Relaxed structures from a DFT study of an adatom of Sn on free-standing monolayer SnSe (puckered)

They can include metastable forms and reference structures, such as a clean host or a free molecule. Learned potentials proposed many of the starting structures, and made any amorphous part.

A slab (Se50Sn51, charge +1, net moment 1 μB), relaxed in HSE06:
101
Lattice="20.9809 0 0 0 22.5508 0 0 0 19" pbc="T T F"
Sn 0.008 20.2 7.224
Sn 4.328 0.246 8.725
Sn 16.655 0.24 8.723
Sn -0.001 17.55 8.691
Sn 4.292 18.065 8.728
Sn 16.689 18.055 8.726
Sn 8.426 0.083 8.796
Sn 12.557 0.081 8.795
Sn 0 13.51 8.777
Sn 4.242 13.516 8.826
Sn 8.412 13.526 8.849
Sn 12.568 13.523 8.85
Sn 16.739 13.52 8.83
Sn 8.423 18.094 8.777
Sn 12.557 18.091 8.777
Sn 0 0.531 8.863
Sn 4.232 4.648 8.881
Sn 8.416 4.6 8.884
Sn 12.567 4.599 8.884
Sn 16.751 4.649 8.88
Sn 0 4.693 8.877
Sn 8.403 9.047 8.905
Sn 0.001 9.079 8.87
Sn 4.212 9.078 8.882
Sn 12.58 9.051 8.905
Sn 16.77 9.08 8.882
Se 18.645 16.039 8.933
Se 2.33 16.054 8.93
Se 2.04 20.889 8.912
Se 18.947 20.882 8.905
Se 6.27 2.694 9.036
Se 14.713 2.694 9.033
Se 2.107 11.679 9.034
Se 18.875 11.681 9.033
Se 6.338 16.21 8.996
Se 10.49 16.214 9.008
Se 14.64 16.205 8.996
Se 10.491 20.743 9.004
Se 6.297 20.804 8.954
Se 14.686 20.801 8.952
Se 10.492 2.724 9.055
Se 2.094 2.77 9.059
Se 18.888 2.77 9.059
Se 10.49 7.123 9.096
Se 2.103 7.203 9.09
Se 6.292 7.19 9.1
Se 14.689 7.192 9.098
Se 18.878 7.204 9.089
Se 6.359 11.623 9.084
Se 14.619 11.621 9.087
Se 10.488 11.66 9.101
Se 0.002 18.375 11.229
Se 4.159 0.407 11.399
Se 16.825 0.404 11.396
Se 0 13.995 11.423
Se 4.166 18.519 11.377
Se 8.374 18.503 11.438
Se 12.607 18.502 11.437
Se 16.816 18.516 11.374
Se 8.391 0.429 11.473
Se 12.593 0.428 11.471
Se -0.001 0.508 11.534
Se 16.785 4.947 11.55
Se 0 9.456 11.534
Se 4.194 9.458 11.55
Se 16.787 9.459 11.55
Se 4.257 13.904 11.498
Se 16.719 13.899 11.504
Se 8.403 13.983 11.507
Se 12.575 13.982 11.508
Se 4.196 4.946 11.551
Se 8.366 4.895 11.557
Se 12.617 4.896 11.557
Se 0 4.956 11.552
Se 8.42 9.392 11.578
Se 12.556 9.39 11.579
Sn 2.173 15.787 11.624
Sn 18.804 15.782 11.626
Sn 2.021 20.29 11.561
Sn 18.96 20.288 11.555
Sn 6.281 20.397 11.623
Sn 14.703 20.393 11.622
Sn 2.127 2.347 11.732
Sn 6.287 2.28 11.704
Sn 10.492 2.299 11.72
Sn 14.698 2.277 11.701
Sn 18.854 2.347 11.732
Sn 2.101 11.334 11.716
Sn 18.88 11.335 11.715
Sn 6.324 15.837 11.674
Sn 14.654 15.835 11.675
Sn 10.49 15.871 11.685
Sn 10.491 20.351 11.673
Sn 2.101 6.835 11.762
Sn 6.304 6.8 11.773
Sn 10.492 6.774 11.767
Sn 14.679 6.802 11.772
Sn 18.88 6.836 11.762
Sn 6.315 11.298 11.755
Sn 10.489 11.273 11.776
Sn 14.664 11.298 11.756

A slab (Se50Sn51), relaxed in HSE06:
101
Lattice="20.9809 0 0 0 22.5508 0 0 0 19" pbc="T T F"
Sn 16.775 13.541 7.21
Sn 8.393 13.594 7.232
Sn 12.627 13.563 7.212
Sn 12.622 18.031 7.237
Sn 12.567 9.043 7.289
Sn 16.765 9.008 7.328
Sn 4.18 9.113 7.326
Sn 8.43 9.086 7.287
Sn 20.902 9.066 7.287
Sn 4.169 13.59 7.256
Sn 20.95 13.583 7.264
Sn 8.425 18.035 7.263
Sn 16.821 18.107 7.309
Sn 12.588 0.022 7.383
Sn 12.519 4.514 7.428
Sn 4.281 4.623 7.375
Se 14.742 11.605 7.409
Se 6.27 11.704 7.438
Se 10.491 11.729 7.408
Se 18.868 11.691 7.449
Se 10.57 16.085 7.368
Se 14.766 16.212 7.423
Sn 4.172 18.115 7.385
Sn 20.974 18.125 7.371
Sn 8.424 22.481 7.419
Sn 16.799 0.078 7.454
Sn 8.344 4.517 7.521
Sn 16.746 4.577 7.451
Se 14.643 7.158 7.543
Se 2.075 11.71 7.457
Se 2.064 16.22 7.511
Se 6.254 16.227 7.458
Se 18.896 16.226 7.476
Se 10.535 20.646 7.503
Se 14.699 20.729 7.54
Sn 0.075 4.479 7.56
Se 18.908 7.097 7.627
Se 10.472 7.176 7.573
Se 2.033 7.251 7.558
Se 6.31 7.262 7.579
Se 6.368 20.537 7.583
Sn 4.283 22.483 7.626
Sn 0.073 0.26 7.683
Se 10.421 2.64 7.67
Se 14.655 2.681 7.653
Se 18.857 2.709 7.74
Se 2.055 20.79 7.742
Se 18.977 20.879 7.719
Se 2.283 2.721 7.929
Se 6.233 2.706 7.886
Se 8.409 9.541 9.944
Se 12.575 9.517 9.937
Se 20.937 9.536 9.936
Se 12.667 13.887 9.867
Se 16.787 13.932 9.873
Se 20.953 13.936 9.934
Se 4.186 13.954 9.923
Se 8.383 13.955 9.896
Se 8.543 18.221 9.914
Se 12.625 18.348 9.902
Se 4.16 5.359 10.004
Se 16.796 9.413 9.979
Se 4.163 9.526 9.983
Se 16.8 18.441 9.985
Se 20.944 18.4 10.049
Se 8.462 0.173 10.079
Se 12.554 0.355 10.065
Se 16.655 0.375 10.134
Se 12.538 4.944 10.081
Se 16.693 5.014 10.11
Sn 2.051 11.417 10.13
Sn 6.303 11.424 10.106
Sn 10.527 11.428 10.088
Sn 14.668 11.375 10.086
Sn 18.83 11.375 10.124
Sn 6.296 15.834 10.122
Sn 14.693 15.799 10.093
Sn 18.864 15.814 10.136
Sn 10.49 15.868 10.052
Se 4.167 18.383 10.071
Se 0.024 5.009 10.19
Se 8.38 5.036 10.157
Sn 14.578 6.863 10.226
Sn 2.08 7.154 10.233
Sn 2.073 15.818 10.166
Sn 10.471 20.228 10.175
Sn 14.654 20.256 10.189
Sn 10.41 2.14 10.316
Sn 14.564 2.272 10.308
Sn 10.489 6.857 10.256
Sn 18.715 6.924 10.297
Sn 6.459 7.066 10.256
Sn 6.315 20.271 10.282
Sn 18.868 20.285 10.339
Se 4.449 22.432 10.301
Se 20.859 0.617 10.385
Sn 18.617 2.299 10.395
Sn 3.234 2.749 10.422
Sn 2.116 20.245 10.37
Sn 6.167 2.121 10.527
Sn 0.637 2.847 11.79

A slab (Se50Sn51, net moment 2 μB), relaxed in HSE06:
101
Lattice="20.9809 0 0 0 22.5508 0 0 0 19" pbc="T T F"
Sn -0.001 0.015 7.113
Sn 0 9.069 7.149
Sn 4.222 9.063 7.149
Sn 8.419 9.055 7.138
Sn 12.563 9.055 7.138
Sn 16.759 9.063 7.149
Sn 8.397 4.508 7.212
Sn 12.584 4.507 7.212
Sn 0 4.606 7.21
Sn 4.24 4.576 7.163
Sn 16.741 4.577 7.163
Sn 0 13.564 7.194
Sn 4.208 13.565 7.178
Sn 8.402 13.563 7.156
Sn 12.58 13.562 7.156
Sn 16.774 13.565 7.178
Sn 8.398 18.102 7.242
Sn 12.583 18.103 7.242
Sn 8.363 0.019 7.286
Sn 12.618 0.019 7.286
Sn 4.155 0.069 7.331
Sn 16.827 0.068 7.332
Se 2.108 7.198 7.347
Se 6.317 7.186 7.349
Se 10.491 7.156 7.349
Se 14.664 7.186 7.349
Se 18.874 7.197 7.347
Se 6.303 11.692 7.335
Se 10.491 11.67 7.313
Se 14.679 11.692 7.334
Sn 0.001 18.036 7.295
Sn 4.218 18.053 7.311
Sn 16.763 18.054 7.31
Se 6.291 2.641 7.448
Se 10.49 2.628 7.433
Se 14.691 2.641 7.448
Se 2.134 2.756 7.443
Se 18.848 2.756 7.443
Se 2.106 11.689 7.352
Se 18.875 11.689 7.353
Se 2.101 16.177 7.436
Se 6.309 16.196 7.383
Se 10.491 16.237 7.401
Se 14.672 16.197 7.384
Se 18.88 16.178 7.435
Se 6.238 20.716 7.504
Se 10.491 20.709 7.465
Se 14.743 20.716 7.504
Se 2.012 20.769 7.587
Se 18.969 20.767 7.588
Se 0 0.848 9.718
Se 4.225 4.993 9.825
Se 16.757 4.993 9.826
Se 0 9.438 9.816
Se 4.214 9.443 9.812
Se 8.405 9.441 9.8
Se 12.577 9.441 9.8
Se 16.767 9.443 9.812
Se 4.219 13.906 9.85
Se 8.409 13.903 9.817
Se 12.573 13.903 9.817
Se 8.387 0.41 9.947
Se 12.594 0.41 9.947
Se 8.401 4.942 9.864
Se 12.58 4.942 9.864
Se 0 5.015 9.863
Se 0 13.885 9.867
Se 16.763 13.906 9.85
Se 8.392 18.443 9.918
Se 12.589 18.444 9.918
Se 4.156 0.472 9.985
Se 16.824 0.472 9.986
Sn 10.491 6.824 10.023
Sn 2.117 6.879 10.019
Sn 6.343 6.859 10.019
Sn 14.638 6.859 10.019
Sn 18.865 6.879 10.019
Sn 2.109 11.311 10.017
Sn 6.32 11.319 10.004
Sn 14.661 11.319 10.004
Sn 18.873 11.311 10.017
Sn 10.491 11.353 9.99
Se 0.002 18.312 9.988
Se 4.273 18.282 9.993
Se 16.71 18.283 9.993
Sn 6.302 2.301 10.122
Sn 10.49 2.284 10.105
Sn 14.678 2.301 10.122
Sn 2.24 2.531 10.125
Sn 18.742 2.532 10.124
Sn 2.112 15.752 10.093
Sn 6.272 15.838 10.055
Sn 10.491 15.756 10.056
Sn 14.71 15.837 10.056
Sn 18.87 15.752 10.093
Sn 10.491 20.322 10.123
Sn 2.047 20.228 10.225
Sn 18.936 20.225 10.226
Sn 6.282 20.265 10.157
Sn 14.699 20.265 10.157
Sn 0 21.872 11.887

A slab (Se50Sn51, charge -1, net moment 1 μB), relaxed in r2SCAN+rVV10:
101
Lattice="20.8404 0 0 0 22.4615 0 0 0 19" pbc="T T F"
Sn 19.335 19.393 7.192
Se 2.438 15.68 7.912
Sn 4.166 13.502 8.047
Sn 4.19 17.871 8.123
Sn 20.756 13.443 8.195
Sn 4.175 9.049 8.306
Sn 8.415 13.379 8.27
Sn 8.376 18.045 8.292
Sn 4.075 0.013 8.41
Sn 8.306 0.052 8.399
Sn 4.186 4.577 8.417
Sn 8.305 4.569 8.417
Sn 12.493 8.938 8.417
Sn 16.651 9 8.437
Sn 20.827 9.028 8.359
Sn 8.321 9.119 8.378
Se 2.027 11.644 8.448
Sn 16.635 13.502 8.434
Sn 12.565 13.563 8.396
Se 6.327 16.148 8.446
Sn 12.57 18.024 8.379
Sn 12.494 0.114 8.45
Sn 0.058 0.257 8.545
Sn 16.537 0.322 8.453
Sn 0.012 4.594 8.478
Sn 12.408 4.634 8.486
Sn 16.649 4.58 8.515
Se 6.491 11.4 8.51
Sn 16.798 18.065 8.48
Se 6.209 20.645 8.547
Se 2.086 7.18 8.632
Se 6.249 7.206 8.612
Se 10.522 11.611 8.629
Se 18.69 11.575 8.586
Se 14.609 16.104 8.625
Se 10.47 16.19 8.563
Se 10.431 20.673 8.631
Se 6.234 2.679 8.654
Se 10.37 2.701 8.699
Se 10.485 7.047 8.689
Se 14.599 7.1 8.733
Se 18.744 7.15 8.697
Se 14.57 11.626 8.668
Se 1.949 20.661 8.718
Se 14.618 20.756 8.698
Se 2.098 2.733 8.766
Se 14.572 2.715 8.782
Se 18.773 2.739 8.792
Se 18.651 16.022 8.778
Sn 20.834 17.745 9.077
Se 18.725 21.085 9.135
Sn 1.932 15.921 10.565
Se 4.273 13.745 10.713
Se 4.032 18.295 10.818
Se 8.362 13.896 10.916
Se 20.831 13.863 10.854
Se 0.027 9.444 11.006
Se 4.157 9.496 10.951
Se 8.306 18.381 10.959
Se 12.532 18.415 11.042
Se 4.168 0.428 11.071
Se 8.287 0.376 11.07
Se 12.445 0.462 11.12
Se 16.614 0.587 11.133
Se 0.036 4.988 11.136
Se 4.195 4.994 11.067
Se 8.278 4.962 11.079
Se 8.41 9.334 11.055
Se 12.504 9.357 11.077
Se 16.67 9.412 11.096
Sn 2.1 11.394 11.14
Se 16.6 13.803 11.118
Se 12.489 13.924 11.063
Sn 6.196 15.68 11.104
Se 16.724 18.512 11.143
Se 0.076 0.554 11.237
Se 12.488 4.894 11.158
Se 16.688 4.952 11.179
Sn 6.217 11.388 11.166
Sn 10.385 15.791 11.224
Sn 6.125 20.143 11.178
Sn 6.239 2.282 11.311
Sn 2.122 6.868 11.306
Sn 6.259 6.886 11.287
Sn 10.417 11.224 11.294
Sn 14.559 11.249 11.33
Sn 18.772 11.282 11.258
Sn 14.552 15.771 11.289
Sn 10.386 20.248 11.279
Sn 10.344 2.286 11.353
Sn 2.164 2.372 11.441
Sn 14.482 2.399 11.443
Sn 10.352 6.838 11.351
Sn 14.542 6.769 11.402
Sn 18.773 6.84 11.369
Sn 18.709 15.581 11.409
Sn 2.054 20.315 11.378
Sn 14.589 20.312 11.35
Sn 18.748 2.385 11.451
Se 20.593 18.716 11.562
Sn 18.57 20.468 11.808

A slab (Se50Sn51, charge -1, net moment 1 μB), relaxed in r2SCAN+rVV10:
101
Lattice="20.8404 0 0 0 22.4615 0 0 0 19" pbc="T T F"
Sn 4.194 9.023 7.048
Sn 8.366 9.019 6.995
Sn 12.475 9.018 6.995
Sn 16.649 9.022 7.047
Sn 8.346 13.499 7.018
Sn 12.496 13.498 7.017
Sn 4.211 4.536 7.126
Sn 16.631 4.536 7.127
Sn 0.001 9.043 7.078
Sn 4.171 13.553 7.127
Sn 16.67 13.553 7.127
Sn 8.327 4.449 7.166
Sn 12.515 4.45 7.166
Sn 0.001 4.564 7.193
Se 10.421 11.576 7.201
Sn 0.001 13.565 7.186
Sn 8.337 18.05 7.243
Sn 12.504 18.05 7.242
Sn 8.279 0.019 7.349
Sn 12.564 0.018 7.349
Se 10.42 7.123 7.275
Se 2.089 7.176 7.338
Se 6.265 7.154 7.308
Se 14.577 7.153 7.307
Se 18.754 7.176 7.338
Se 2.085 11.676 7.348
Se 6.239 11.664 7.267
Se 14.602 11.662 7.266
Se 18.757 11.676 7.348
Sn 0.002 22.375 7.27
Se 6.298 16.118 7.386
Se 14.543 16.118 7.386
Se 10.42 16.202 7.394
Sn 4.19 17.988 7.355
Sn 16.651 17.987 7.355
Sn 4.05 0.02 7.514
Sn 16.792 0.022 7.512
Se 6.231 2.607 7.531
Se 10.421 2.593 7.488
Se 14.61 2.607 7.53
Se 2.124 2.751 7.533
Se 18.718 2.75 7.532
Sn 0 18.044 7.535
Se 2.069 16.144 7.576
Se 18.772 16.142 7.576
Se 10.421 20.649 7.563
Se 6.167 20.641 7.665
Se 14.675 20.64 7.664
Se 1.965 20.658 8.056
Se 18.877 20.659 8.054
Se 8.348 9.414 9.642
Se 12.493 9.413 9.641
Se 0.001 9.424 9.74
Se 4.194 9.426 9.702
Se 16.647 9.425 9.701
Se 8.38 13.782 9.666
Se 12.462 13.783 9.665
Se 0.001 0.982 9.764
Se 4.21 5.025 9.772
Se 8.355 4.973 9.791
Se 12.486 4.973 9.791
Se 16.632 5.025 9.772
Se 0.001 5.056 9.832
Se 4.222 13.831 9.798
Se 16.62 13.83 9.798
Sn 6.297 11.296 9.94
Sn 14.545 11.295 9.94
Sn 10.421 11.358 9.892
Se 0 13.815 9.867
Se 8.359 18.346 9.928
Se 12.482 18.345 9.927
Se 8.331 0.433 10.001
Se 12.51 0.433 10.001
Sn 2.117 6.9 10.015
Sn 6.318 6.889 9.985
Sn 10.421 6.857 9.961
Sn 14.524 6.889 9.984
Sn 18.727 6.9 10.015
Sn 2.104 11.285 10.004
Sn 18.738 11.284 10.003
Sn 10.421 15.617 10.03
Se 4.327 18.085 10.011
Se 16.515 18.085 10.011
Se 4.136 0.547 10.134
Se 16.706 0.547 10.132
Sn 6.228 15.805 10.071
Sn 14.613 15.803 10.071
Sn 6.267 2.338 10.219
Sn 10.421 2.294 10.17
Sn 14.575 2.338 10.218
Sn 2.221 2.609 10.236
Sn 18.62 2.61 10.235
Sn 2.124 15.656 10.216
Sn 18.716 15.656 10.215
Sn 10.421 20.231 10.209
Se -0.001 18.075 10.257
Sn 6.219 20.094 10.296
Sn 14.622 20.094 10.295
Sn 1.847 20.118 10.697
Sn 18.992 20.121 10.695
Sn 0.001 22.054 12.005

A slab (Se50Sn51, charge -1, net moment 1 μB), relaxed in HSE06:
101
Lattice="20.9809 0 0 0 22.5508 0 0 0 19" pbc="T T F"
Sn 8.422 9.05 7.004
Sn 12.56 9.05 7.003
Sn 8.403 13.539 7.031
Sn 12.579 13.538 7.031
Sn 4.242 4.557 7.139
Sn 16.741 4.556 7.139
Sn 0.001 9.076 7.085
Sn 4.221 9.055 7.056
Sn 16.761 9.055 7.056
Se 10.491 11.608 7.13
Sn 4.202 13.6 7.141
Sn 16.781 13.599 7.14
Sn 8.388 4.466 7.165
Sn 12.595 4.466 7.165
Sn 0.001 4.587 7.208
Se 10.491 7.15 7.213
Se 6.304 7.175 7.24
Se 14.678 7.175 7.239
Se 6.276 11.701 7.207
Se 14.706 11.7 7.206
Sn 0.001 13.613 7.199
Sn 8.399 18.105 7.247
Sn 12.583 18.105 7.246
Sn 8.335 0.009 7.349
Sn 12.648 0.009 7.349
Se 2.1 7.198 7.273
Se 18.883 7.198 7.272
Se 2.099 11.719 7.288
Se 18.884 11.718 7.288
Se 6.342 16.174 7.334
Se 10.491 16.248 7.337
Se 14.64 16.172 7.333
Sn 0.001 22.478 7.265
Se 10.491 2.597 7.425
Sn 4.233 18.048 7.372
Sn 16.749 18.047 7.37
Sn 4.079 0.016 7.515
Sn 16.904 0.016 7.516
Se 6.28 2.615 7.465
Se 14.703 2.615 7.465
Se 2.14 2.76 7.48
Se 18.843 2.76 7.48
Se 2.086 16.202 7.517
Se 18.897 16.201 7.516
Sn 0 18.1 7.547
Se 10.491 20.719 7.496
Se 6.208 20.711 7.608
Se 14.775 20.712 7.607
Se 1.966 20.745 8.014
Se 19.017 20.746 8.014
Se 8.399 9.437 9.651
Se 12.584 9.437 9.651
Se 16.764 9.449 9.711
Se 0.001 9.454 9.747
Se 4.219 9.45 9.711
Se 8.448 13.803 9.679
Se 12.534 13.801 9.679
Se 0.001 0.98 9.763
Se 4.24 5.041 9.784
Se 8.415 4.989 9.79
Se 12.568 4.989 9.789
Se 16.743 5.041 9.783
Se 0.001 5.076 9.844
Sn 10.492 11.402 9.822
Se 4.249 13.877 9.812
Se 16.733 13.876 9.812
Sn 2.131 6.925 9.95
Sn 6.363 6.913 9.916
Sn 10.492 6.879 9.896
Sn 14.619 6.913 9.915
Sn 18.851 6.925 9.949
Sn 2.118 11.323 9.942
Sn 6.34 11.327 9.878
Sn 14.643 11.327 9.877
Sn 18.865 11.323 9.942
Se 0.001 13.859 9.878
Se 8.424 18.406 9.929
Se 12.559 18.406 9.929
Se 8.392 0.429 9.998
Se 12.591 0.429 9.998
Sn 10.491 15.655 9.973
Sn 6.267 15.866 10.019
Sn 14.716 15.865 10.019
Se 4.383 18.13 10.028
Se 16.599 18.129 10.026
Se 4.178 0.561 10.124
Se 16.805 0.561 10.125
Sn 10.492 2.296 10.105
Sn 10.492 20.308 10.143
Sn 6.317 2.348 10.152
Sn 14.665 2.349 10.152
Sn 2.24 2.616 10.175
Sn 18.743 2.616 10.175
Sn 2.144 15.709 10.153
Sn 18.838 15.708 10.152
Sn 6.275 20.159 10.24
Sn 14.708 20.159 10.239
Se 0 18.13 10.27
Sn 1.837 20.187 10.655
Sn 19.144 20.187 10.655
Sn 0 22.112 11.997

A slab (Se50Sn51, charge -1, net moment 1 μB), relaxed in HSE06:
101
Lattice="20.9809 0 0 0 22.5508 0 0 0 19" pbc="T T F"
Sn 19.453 19.423 7.205
Se 2.487 15.718 7.931
Sn 4.191 13.544 8.099
Sn 20.896 13.489 8.248
Sn 4.242 17.915 8.163
Sn 8.485 13.41 8.327
Sn 8.438 18.099 8.348
Sn 8.362 0.04 8.447
Sn 4.201 9.075 8.362
Sn 8.371 9.147 8.435
Sn 20.967 9.056 8.414
Se 2.029 11.682 8.435
Se 6.385 16.187 8.441
Sn 12.652 18.074 8.431
Sn 4.111 0.003 8.458
Sn 12.571 0.106 8.5
Sn 16.636 0.316 8.504
Sn 0.016 4.603 8.525
Sn 4.216 4.587 8.473
Sn 8.36 4.578 8.472
Sn 12.486 4.649 8.54
Sn 12.581 8.954 8.476
Sn 16.768 9.023 8.491
Se 6.556 11.418 8.496
Sn 16.743 13.543 8.498
Sn 12.65 13.598 8.453
Sn 16.901 18.115 8.518
Se 6.257 20.716 8.536
Sn 0.063 0.243 8.584
Se 6.276 2.678 8.644
Sn 16.762 4.584 8.563
Se 2.1 7.196 8.615
Se 6.284 7.226 8.596
Se 10.599 11.63 8.619
Se 18.819 11.613 8.575
Se 14.7 16.145 8.622
Se 10.543 16.236 8.559
Se 10.499 20.741 8.618
Se 2.117 2.732 8.74
Se 10.437 2.706 8.683
Se 10.575 7.047 8.671
Se 14.706 7.112 8.714
Se 18.872 7.164 8.679
Se 14.672 11.658 8.661
Se 1.971 20.736 8.703
Se 14.703 20.831 8.688
Se 14.678 2.706 8.755
Se 18.904 2.738 8.761
Se 18.763 16.074 8.799
Sn 20.953 17.786 9.098
Se 18.857 21.149 9.128
Sn 1.931 15.981 10.568
Se 4.318 13.773 10.764
Se 20.97 13.917 10.906
Se 4.067 18.352 10.852
Se 4.18 9.525 11.007
Se 8.426 13.928 10.974
Se 8.365 18.439 11.013
Se 4.199 0.413 11.119
Se 8.345 0.368 11.116
Se 4.222 5.002 11.122
Se 8.329 4.973 11.131
Se 8.476 9.346 11.11
Se 12.596 9.372 11.137
Se 16.788 9.435 11.149
Se 0.024 9.468 11.061
Sn 2.109 11.421 11.124
Sn 6.246 11.433 11.149
Se 12.573 13.96 11.119
Sn 6.251 15.72 11.097
Se 12.613 18.474 11.092
Se 12.524 0.457 11.167
Se 16.73 0.578 11.176
Se 12.58 4.899 11.211
Se 0.038 4.995 11.183
Se 16.807 4.954 11.228
Sn 18.895 11.314 11.246
Se 16.71 13.841 11.183
Sn 10.459 15.836 11.218
Se 16.828 18.58 11.176
Sn 6.168 20.211 11.165
Se 0.081 0.545 11.266
Sn 6.282 2.278 11.299
Sn 10.416 2.288 11.337
Sn 2.135 6.882 11.289
Sn 6.301 6.901 11.27
Sn 10.42 6.859 11.332
Sn 18.9 6.851 11.35
Sn 10.49 11.24 11.283
Sn 14.661 11.276 11.322
Sn 14.642 15.815 11.285
Sn 10.456 20.318 11.265
Sn 14.683 20.383 11.337
Sn 2.177 2.367 11.413
Sn 14.584 2.402 11.416
Sn 18.876 2.387 11.419
Sn 14.643 6.777 11.384
Sn 18.828 15.625 11.428
Sn 2.062 20.382 11.356
Se 20.728 18.777 11.567
Sn 18.7 20.53 11.795

A slab (Se50Sn51, charge -2), relaxed in r2SCAN+rVV10:
101
Lattice="20.8404 0 0 0 22.4615 0 0 0 19" pbc="T T F"
Sn 19.606 19.191 7.278
Sn 20.8 13.381 7.923
Sn 16.577 13.531 7.985
Sn 4.131 13.592 7.999
Se 18.496 15.602 8.026
Se 2.288 15.799 7.968
Sn 20.831 9.028 8.149
Sn 8.332 13.406 8.132
Sn 4.082 17.944 8.117
Sn 12.58 17.938 8.142
Sn 16.99 17.965 8.146
Sn 4.196 9.043 8.173
Sn 12.474 9.047 8.247
Sn 16.617 9.032 8.187
Sn 8.32 9.055 8.234
Sn 12.543 13.475 8.172
Sn 8.341 18.058 8.173
Sn 4.101 0.091 8.327
Sn 8.31 0.06 8.294
Sn 12.529 0.089 8.285
Sn 16.598 0.28 8.277
Sn 0.02 4.628 8.319
Sn 4.223 4.587 8.303
Sn 8.356 4.602 8.305
Sn 12.411 4.639 8.317
Sn 16.64 4.611 8.32
Se 2.122 11.591 8.273
Se 18.681 11.555 8.261
Se 14.559 15.996 8.349
Se 6.25 16.203 8.349
Se 14.399 11.402 8.419
Se 6.376 11.473 8.377
Se 10.423 16.174 8.371
Sn 0.095 0.315 8.464
Se 14.547 7.145 8.505
Se 2.095 7.174 8.468
Se 6.253 7.154 8.5
Se 18.74 7.162 8.468
Se 10.405 11.605 8.459
Se 6.202 20.668 8.473
Se 10.434 20.669 8.459
Se 14.661 20.732 8.462
Se 6.264 2.698 8.558
Se 10.4 2.687 8.558
Se 14.558 2.732 8.565
Se 18.761 2.786 8.613
Se 10.39 7.055 8.564
Se 2.108 2.765 8.65
Se 1.991 20.753 8.672
Se 18.792 21.077 8.994
Sn 20.65 17.684 9.396
Se 20.826 13.73 10.586
Sn 1.87 15.801 10.618
Se 16.546 13.717 10.671
Se 4.215 13.802 10.666
Sn 18.803 15.642 10.709
Se 16.654 9.412 10.841
Se 4.168 9.45 10.823
Se 20.838 9.455 10.788
Se 12.444 13.843 10.841
Se 8.315 13.919 10.779
Se 4.016 18.33 10.806
Se 8.323 18.379 10.84
Se 12.568 18.366 10.802
Se 16.834 18.379 10.834
Se 16.623 0.621 10.939
Se 8.337 9.349 10.904
Se 12.42 9.346 10.927
Sn 18.718 11.329 10.942
Se 8.329 0.379 10.962
Se 12.502 0.423 10.955
Se 4.207 0.525 10.984
Se 8.3 4.926 10.974
Se 12.488 4.936 10.982
Se 0.01 5.022 10.971
Se 4.188 5.011 10.952
Se 16.654 5.01 10.974
Sn 2.095 11.351 10.957
Sn 6.221 11.354 11.031
Sn 6.173 15.725 10.999
Sn 14.575 15.661 10.991
Sn 10.395 15.756 11.026
Se 0.063 0.647 11.141
Sn 2.113 6.895 11.14
Sn 18.745 6.897 11.143
Sn 10.383 11.239 11.123
Sn 14.552 11.283 11.067
Sn 6.152 20.154 11.096
Sn 10.45 20.223 11.095
Sn 14.677 20.18 11.082
Sn 6.316 2.347 11.21
Sn 10.399 2.265 11.204
Sn 14.498 2.403 11.226
Sn 14.525 6.844 11.174
Sn 6.294 6.866 11.174
Sn 10.372 6.852 11.213
Sn 2.182 2.453 11.326
Sn 18.742 2.455 11.276
Sn 2.171 20.478 11.328
Sn 18.504 20.462 11.647
Se 20.727 18.975 11.722

A slab (Se50Sn51, charge -2), relaxed in HSE06:
101
Lattice="20.9809 0 0 0 22.5508 0 0 0 19" pbc="T T F"
Sn 19.725 19.29 7.288
Sn 20.964 13.414 8.042
Se 2.333 15.859 8.038
Sn 4.169 13.644 8.139
Sn 16.714 13.563 8.106
Se 18.63 15.638 8.075
Sn 4.155 17.988 8.218
Sn 12.669 17.952 8.241
Sn 17.159 18.013 8.192
Sn 0.01 9.049 8.273
Sn 16.745 9.048 8.304
Sn 4.245 9.056 8.311
Se 2.146 11.625 8.331
Se 18.841 11.579 8.308
Sn 8.402 13.426 8.269
Sn 12.637 13.527 8.288
Sn 8.409 18.105 8.296
Sn 8.382 0.037 8.402
Sn 4.154 0.077 8.438
Sn 12.62 0.066 8.383
Sn 16.709 0.271 8.378
Sn 0.042 4.633 8.434
Sn 4.271 4.596 8.434
Sn 8.423 4.605 8.434
Sn 12.503 4.642 8.434
Sn 16.764 4.617 8.427
Sn 8.388 9.088 8.382
Sn 12.57 9.081 8.375
Se 6.418 11.503 8.448
Se 14.614 15.965 8.372
Se 6.316 16.231 8.421
Se 10.491 16.203 8.434
Se 2.125 7.177 8.522
Se 14.661 7.159 8.545
Se 18.881 7.173 8.51
Se 14.501 11.436 8.459
Se 10.471 11.602 8.529
Se 6.266 20.731 8.528
Se 10.514 20.726 8.5
Se 14.76 20.806 8.5
Sn 0.117 0.305 8.558
Se 6.321 2.69 8.613
Se 10.481 2.688 8.608
Se 14.664 2.734 8.596
Se 18.902 2.78 8.637
Se 10.467 7.074 8.608
Se 6.305 7.165 8.561
Se 2.144 2.76 8.688
Se 2.031 20.825 8.702
Se 18.936 21.16 9.036
Sn 20.769 17.735 9.38
Se 20.978 13.776 10.709
Sn 1.884 15.845 10.678
Se 16.691 13.761 10.793
Se 4.226 13.867 10.807
Sn 18.93 15.669 10.761
Se 0.011 9.464 10.913
Se 8.379 13.943 10.917
Se 4.067 18.389 10.901
Se 12.674 18.408 10.898
Se 16.975 18.447 10.882
Se 16.741 0.609 11.037
Se 16.78 9.433 10.956
Se 4.2 9.466 10.962
Sn 18.857 11.345 10.987
Sn 2.12 11.369 11.012
Se 12.535 13.866 10.966
Sn 14.673 15.7 11.016
Se 8.397 18.434 10.959
Se 8.409 0.362 11.068
Se 12.596 0.409 11.05
Se 4.247 0.5 11.098
Se 8.369 4.928 11.102
Se 12.587 4.947 11.097
Se 0.019 5.02 11.086
Se 4.229 5.005 11.085
Se 16.782 5.005 11.082
Se 8.393 9.37 11.055
Se 12.529 9.364 11.055
Sn 14.659 11.314 11.105
Sn 6.278 11.368 11.099
Sn 6.226 15.769 11.072
Sn 10.473 15.787 11.089
Sn 14.8 20.227 11.112
Sn 10.543 20.279 11.135
Se 0.082 0.634 11.23
Sn 2.14 6.897 11.192
Sn 6.348 6.867 11.233
Sn 14.637 6.856 11.213
Sn 18.883 6.901 11.184
Sn 10.47 11.261 11.189
Sn 6.205 20.214 11.151
Sn 6.369 2.327 11.26
Sn 10.487 2.253 11.254
Sn 14.609 2.394 11.257
Sn 18.874 2.45 11.297
Sn 10.457 6.86 11.254
Sn 2.206 2.441 11.363
Sn 2.173 20.546 11.354
Se 20.87 19.018 11.712
Sn 18.658 20.52 11.68
